Relaxed structures: P63mc GaN(10-10) on Pna21 BeSiN2(010)

3 cells of GaN(10-10) on 2 of BeSiN2(010), with [0001] along [100]; the film is strained by −2.1% and −4.1% in the plane and +2.1% along its normal. The learned potential PET-MAD placed the film on the substrate, for up to three pairs of terminations. DFT then relaxed up to 6 Å on each side of the interface, with the rest of the substrate held and the rest of the film rigid, and the same atoms of each slab alone.

The interface (24 Be, 42 Ga, 90 N and 24 Si atoms), relaxed in r2SCAN+rVV10:
180
Lattice="0 4.9695 0 -9.3444 0 0 0 0 50.4" pbc="T T F"
N -8.725 0.455 7.517
N -4.053 0.455 7.517
N -6.356 2.101 7.453
N -1.684 2.101 7.453
Si -7.089 0.672 7.706
Si -2.417 0.672 7.706
Be -4.794 1.942 7.661
Be -0.122 1.942 7.661
Be -6.993 2.931 8.806
Be -2.321 2.931 8.806
N -6.409 4.565 8.849
N -1.736 4.565 8.849
N -8.773 2.904 8.898
N -4.101 2.904 8.898
Si -9.334 4.538 8.86
Si -4.662 4.538 8.86
N -8.784 0.411 10.307
N -4.112 0.411 10.307
Si -9.341 2.058 10.332
N -6.414 2.089 10.345
Si -4.669 2.058 10.332
N -1.741 2.089 10.345
Be -7.01 0.413 10.366
Be -2.338 0.413 10.366
N -8.751 2.878 11.739
N -4.079 2.878 11.739
Si -7.006 2.907 11.753
Si -2.333 2.907 11.753
N -6.444 4.547 11.771
N -1.772 4.547 11.771
Be -9.343 4.559 11.754
Be -4.671 4.559 11.754
N -8.754 0.394 13.204
Si -7.006 0.422 13.187
N -4.082 0.394 13.204
Si -2.333 0.422 13.187
Be -9.343 2.075 13.186
N -6.444 2.062 13.169
Be -4.671 2.075 13.186
N -1.772 2.062 13.169
N -8.78 2.907 14.64
Be -7.007 2.895 14.624
N -4.108 2.907 14.64
Be -2.335 2.895 14.624
Si -9.342 4.548 14.622
Si -4.669 4.548 14.622
N -6.418 4.576 14.605
N -1.746 4.576 14.605
N -8.78 0.422 16.039
N -4.108 0.422 16.039
Be -7.007 0.41 16.055
Be -2.335 0.41 16.055
Si -9.342 2.063 16.056
N -6.418 2.091 16.074
Si -4.669 2.063 16.056
N -1.746 2.091 16.074
N -8.754 2.878 17.475
Si -7.006 2.907 17.492
N -4.082 2.878 17.475
Si -2.333 2.907 17.492
N -6.444 4.547 17.51
N -1.772 4.547 17.51
Be -9.343 4.559 17.493
Be -4.671 4.559 17.493
N -8.749 0.402 18.907
Si -6.998 0.424 18.931
N -4.084 0.397 18.943
Si -2.336 0.424 18.928
N -6.442 2.066 18.922
Be -4.675 2.079 18.932
N -1.777 2.064 18.912
Be -0.002 2.075 18.892
N -8.782 2.901 20.297
Si -9.34 4.54 20.294
N -1.746 4.576 20.347
Be -7.005 2.899 20.388
N -4.134 2.899 20.372
Be -2.36 2.895 20.383
Si -4.666 4.55 20.355
N -6.418 4.579 20.365
N -8.755 0.451 21.708
Si -0.018 2.071 21.717
N -4.123 0.436 21.801
N -1.749 2.075 21.831
Be -7 0.412 21.854
Be -2.338 0.429 21.856
N -6.403 2.074 21.949
Si -4.642 2.092 21.863
Be -0.112 4.437 22.817
N -8.805 3.004 22.996
Be -4.809 4.408 22.977
N -3.947 3.032 23.105
N -1.668 4.58 23.227
Si -7.151 2.911 23.299
Si -2.242 2.948 23.281
N -6.479 4.516 23.345
N -1.521 2.243 24.845
N -7.366 2.19 24.945
Ga -7.322 0.274 24.981
Ga -1.408 0.323 24.972
N -4.44 2.034 25.509
Ga -4.418 0.265 25.596
Ga -9.12 2.783 25.693
N -9.052 4.724 25.8
Ga -5.996 2.703 26.19
Ga -2.861 2.71 26.159
N -6.04 4.594 26.247
N -2.759 4.611 26.171
Ga -9.075 0.279 27.749
N -9.1 2.209 27.677
Ga -6.01 0.264 28.043
Ga -2.81 0.266 28.005
N -6.022 2.159 28.028
N -2.817 2.166 27.998
Ga -1.233 2.751 28.849
Ga -4.415 2.739 28.889
Ga -7.612 2.751 28.852
N -4.401 4.65 28.903
N -7.611 4.664 28.881
N -1.22 4.667 28.865
Ga -7.531 0.266 30.725
Ga -4.416 0.266 30.725
Ga -1.302 0.266 30.725
N -7.531 2.18 30.714
N -4.417 2.18 30.714
N -1.302 2.18 30.714
Ga -9.089 2.75 31.684
Ga -5.974 2.75 31.684
Ga -2.859 2.75 31.684
N -9.089 4.664 31.696
N -5.974 4.664 31.696
N -2.859 4.664 31.696
Ga -9.089 0.266 33.54
Ga -5.974 0.266 33.54
Ga -2.859 0.266 33.54
N -9.089 2.18 33.529
N -5.974 2.18 33.529
N -2.859 2.18 33.529
Ga -7.531 2.75 34.499
Ga -4.417 2.75 34.499
Ga -1.302 2.75 34.499
N -7.531 4.664 34.51
N -4.416 4.664 34.51
N -1.302 4.664 34.51
N -7.531 2.18 36.344
N -4.417 2.18 36.344
N -1.302 2.18 36.344
Ga -7.531 0.266 36.355
Ga -4.416 0.266 36.355
Ga -1.302 0.266 36.355
Ga -9.089 2.75 37.314
Ga -5.974 2.75 37.314
Ga -2.859 2.75 37.314
N -9.089 4.664 37.325
N -5.974 4.664 37.325
N -2.859 4.664 37.325
Ga -9.089 0.255 39.181
Ga -5.974 0.255 39.181
Ga -2.86 0.255 39.181
N -9.089 2.172 39.153
N -5.975 2.172 39.153
N -2.86 2.172 39.153
Ga -7.533 2.769 40.076
Ga -4.418 2.769 40.076
Ga -1.303 2.769 40.076
N -7.532 4.674 40.148
N -4.418 4.674 40.148
N -1.303 4.674 40.148
N -7.533 2.164 41.96
N -4.418 2.164 41.96
N -1.303 2.164 41.96
Ga -7.53 0.26 42.066
Ga -4.415 0.26 42.066
Ga -1.3 0.26 42.066
Ga -9.09 2.921 42.673
Ga -5.976 2.921 42.673
Ga -2.861 2.921 42.673
N -9.087 4.7 42.978
N -5.973 4.7 42.978
N -2.858 4.7 42.978

The strained slab of P63mc GaN(10-10) alone (42 Ga and 42 N atoms), relaxed in r2SCAN+rVV10:
84
Lattice="0 4.9695 0 -9.3444 0 0 0 0 32" pbc="T T F"
N -7.532 2.203 7.049
N -4.417 2.203 7.048
N -1.302 2.203 7.048
Ga -7.532 0.421 7.329
Ga -4.417 0.421 7.329
Ga -1.302 0.421 7.329
Ga -9.089 2.737 7.946
Ga -5.974 2.736 7.946
Ga -2.859 2.737 7.946
N -9.089 4.64 8.057
N -5.974 4.64 8.057
N -2.86 4.641 8.057
Ga -9.089 0.281 9.938
Ga -5.974 0.281 9.938
Ga -2.86 0.281 9.938
N -9.089 2.184 9.874
N -5.974 2.183 9.874
N -2.86 2.183 9.874
Ga -7.532 2.739 10.835
Ga -4.417 2.739 10.835
Ga -1.302 2.739 10.835
N -7.532 4.655 10.865
N -4.417 4.655 10.865
N -1.302 4.655 10.865
Ga -7.532 0.265 12.705
Ga -4.418 0.265 12.705
Ga -1.303 0.265 12.705
N -7.533 2.179 12.693
N -4.418 2.179 12.693
N -1.303 2.179 12.693
Ga -9.09 2.749 13.663
Ga -5.975 2.749 13.663
Ga -2.86 2.749 13.663
N -9.09 4.663 13.675
N -5.975 4.663 13.675
N -2.86 4.663 13.675
Ga -9.09 0.265 15.52
Ga -5.975 0.265 15.52
Ga -2.86 0.265 15.52
N -9.09 2.179 15.508
N -5.975 2.179 15.508
N -2.86 2.179 15.508
Ga -7.533 2.749 16.478
Ga -4.418 2.749 16.478
Ga -1.303 2.749 16.478
N -7.532 4.663 16.49
N -4.418 4.663 16.49
N -1.303 4.663 16.49
Ga -7.532 0.265 18.334
Ga -4.418 0.265 18.334
Ga -1.303 0.265 18.334
N -7.533 2.179 18.323
N -4.418 2.179 18.323
N -1.303 2.179 18.323
Ga -9.09 2.749 19.293
Ga -5.975 2.749 19.293
Ga -2.86 2.749 19.293
N -9.09 4.663 19.305
N -5.975 4.663 19.305
N -2.86 4.663 19.305
N -9.091 2.172 21.132
N -5.976 2.172 21.132
N -2.861 2.172 21.132
Ga -9.09 0.255 21.16
Ga -5.976 0.255 21.16
Ga -2.861 0.255 21.16
Ga -7.534 2.768 22.055
Ga -4.419 2.768 22.055
Ga -1.304 2.768 22.055
N -7.534 4.674 22.128
N -4.419 4.674 22.128
N -1.304 4.674 22.128
N -7.534 2.163 23.939
N -4.419 2.163 23.939
N -1.304 2.163 23.939
Ga -7.531 0.259 24.045
Ga -4.416 0.259 24.045
Ga -1.301 0.259 24.045
Ga -9.091 2.921 24.652
Ga -5.977 2.921 24.652
Ga -2.862 2.921 24.652
N -9.089 4.7 24.957
N -5.974 4.7 24.957
N -2.859 4.7 24.957

The interface (24 Be, 42 Ga, 90 N and 24 Si atoms), relaxed in r2SCAN+rVV10:
180
Lattice="0 4.9695 0 -9.3444 0 0 0 0 50.4" pbc="T T F"
N -8.76 2.895 7.477
N -4.087 2.895 7.477
N -6.373 4.52 7.543
N -1.701 4.52 7.543
Si -7.159 3.055 7.706
Si -2.487 3.055 7.706
Be -4.768 4.339 7.699
Be -0.096 4.339 7.699
Be -9.341 2.042 8.817
Be -4.668 2.042 8.817
N -8.75 0.374 8.917
Si -7.004 0.424 8.889
N -4.078 0.374 8.917
Si -2.332 0.424 8.889
N -6.425 2.042 8.866
N -1.753 2.042 8.866
N -6.42 4.585 10.334
N -1.748 4.585 10.334
N -8.775 2.905 10.369
Be -7.014 2.905 10.39
N -4.103 2.905 10.369
Be -2.342 2.905 10.39
Si -9.341 4.543 10.36
Si -4.669 4.543 10.36
N -8.78 0.425 11.762
Be -7.007 0.41 11.775
N -4.108 0.425 11.762
Be -2.335 0.41 11.775
Si -9.342 2.063 11.776
N -6.418 2.091 11.793
Si -4.669 2.063 11.776
N -1.746 2.091 11.793
N -8.754 2.878 13.194
Si -7.006 2.907 13.211
N -4.082 2.878 13.194
Si -2.333 2.907 13.211
N -6.444 4.547 13.229
N -1.772 4.547 13.229
Be -9.343 4.559 13.212
Be -4.671 4.559 13.212
Si -7.006 0.422 14.645
Si -2.333 0.422 14.645
Be -9.343 2.075 14.644
N -6.444 2.062 14.627
Be -4.671 2.075 14.644
N -1.772 2.062 14.627
N -8.754 0.394 14.662
N -4.082 0.394 14.662
N -8.78 2.907 16.098
Be -7.007 2.895 16.082
N -4.108 2.907 16.098
Be -2.335 2.895 16.082
Si -9.342 4.548 16.081
Si -4.669 4.548 16.081
N -6.418 4.576 16.063
N -1.746 4.576 16.063
N -8.78 0.422 17.497
Be -7.007 0.41 17.513
N -4.108 0.422 17.497
Be -2.335 0.41 17.513
Si -9.342 2.063 17.514
N -6.418 2.091 17.532
Si -4.669 2.063 17.514
N -1.746 2.091 17.532
N -8.758 2.881 18.939
Si -7.01 2.906 18.935
N -4.082 2.879 18.948
N -6.44 4.543 18.938
Si -2.331 2.898 18.959
N -1.77 4.541 18.965
Be -4.666 4.555 18.954
Be -0.003 4.556 18.955
Si -7.002 0.424 20.332
N -6.435 2.057 20.322
N -8.756 0.397 20.421
N -4.07 0.403 20.433
Si -2.319 0.418 20.375
Be -4.673 2.079 20.41
N -1.774 2.057 20.365
Be -0.012 2.08 20.414
N -6.403 4.54 21.74
Be -7.027 2.888 21.805
Si -0.006 4.54 21.845
Si -4.668 4.563 21.848
N -1.757 4.551 21.817
N -8.762 2.93 21.862
N -4.086 2.944 21.966
Be -2.302 2.876 21.953
Be -7.078 0.599 22.825
Be -2.409 0.632 22.976
N -6.496 1.996 23.074
N -8.659 0.415 23.229
N -1.589 1.94 23.182
N -4.143 0.489 23.3
Si -9.268 2.079 23.315
Si -4.866 2.123 23.3
N -8.508 2.768 24.854
N -4.962 2.831 24.946
Ga -8.366 4.674 25.013
Ga -4.956 4.739 25.019
Ga -2.014 4.812 25.523
Ga -6.742 2.222 25.61
N -2.045 3.04 25.558
N -6.675 0.287 25.799
N -3.646 0.445 26.214
N -0.362 0.422 26.178
Ga -3.596 2.336 26.189
Ga -0.483 2.321 26.183
N -6.717 2.805 27.657
Ga -6.695 4.732 27.758
N -3.64 2.868 28.025
N -0.431 2.859 28.014
Ga -3.618 4.763 28.02
Ga -0.431 4.757 28.005
Ga -8.185 2.27 28.844
Ga -5.233 2.272 28.841
N -8.181 0.355 28.864
N -5.22 0.358 28.869
N -2.021 0.376 28.896
Ga -2.034 2.287 28.889
N -8.261 2.843 30.709
N -5.146 2.843 30.709
N -2.032 2.843 30.709
Ga -8.261 4.757 30.721
Ga -5.146 4.757 30.721
Ga -2.032 4.757 30.721
N -6.704 0.359 31.691
N -3.589 0.359 31.691
N -0.474 0.359 31.691
Ga -6.704 2.273 31.679
Ga -3.589 2.273 31.679
Ga -0.474 2.273 31.679
N -6.704 2.843 33.524
N -3.589 2.843 33.524
N -0.474 2.843 33.524
Ga -6.704 4.757 33.535
Ga -3.589 4.757 33.535
Ga -0.474 4.757 33.535
N -8.261 0.359 34.506
N -5.146 0.359 34.506
N -2.032 0.359 34.506
Ga -8.261 2.273 34.494
Ga -5.147 2.273 34.494
Ga -2.032 2.273 34.494
N -8.261 2.843 36.339
N -5.146 2.843 36.339
N -2.032 2.843 36.339
Ga -8.261 4.757 36.35
Ga -5.146 4.757 36.35
Ga -2.032 4.757 36.35
N -6.704 0.359 37.321
N -3.589 0.359 37.321
N -0.474 0.359 37.321
Ga -6.704 2.273 37.309
Ga -3.589 2.273 37.309
Ga -0.474 2.273 37.309
N -6.705 2.851 39.148
N -3.59 2.851 39.148
N -0.475 2.851 39.148
Ga -6.704 4.768 39.176
Ga -3.589 4.768 39.176
Ga -0.475 4.768 39.176
N -8.262 0.348 40.144
N -5.148 0.348 40.144
N -2.033 0.348 40.144
Ga -8.263 2.254 40.071
Ga -5.148 2.254 40.071
Ga -2.033 2.254 40.071
N -8.263 2.859 41.955
N -5.148 2.859 41.955
N -2.033 2.859 41.955
Ga -8.26 4.763 42.061
Ga -5.145 4.763 42.061
Ga -2.03 4.763 42.061
Ga -6.705 2.101 42.668
Ga -3.591 2.101 42.668
Ga -0.476 2.101 42.668
N -6.703 0.322 42.973
N -3.588 0.322 42.973
N -0.473 0.322 42.973
